Relaxed structures: GeI2 on HfSSe

In the stack, the two sheets are strained by up to about 3% to share a cell.

The stack (Ge3Hf4I6S4Se4), relaxed in r2SCAN+rVV10:
21
Lattice="7.3499 0 0 -3.675 6.3652 0 0 0 24.0948" pbc="T T F"
S 0 2.123 6.991
S 3.675 2.122 6.992
S -1.837 5.304 6.991
S 1.837 5.303 6.991
Hf 0 -0.001 8.388
Hf -1.837 3.184 8.387
Hf 1.837 3.182 8.387
Hf 0 6.364 8.387
Se 1.839 1.056 9.996
Se 5.514 1.066 9.99
Se 0.001 4.244 10.007
Se 3.671 4.243 10
I 5.207 0.161 13.608
I 1.533 2.3 13.603
I -2.135 4.415 13.599
Ge 0.307 0.168 15.35
Ge 3.987 2.296 15.349
Ge 0.311 4.411 15.345
I 2.759 0.172 17.091
I -0.916 2.29 17.091
I 2.762 4.413 17.091
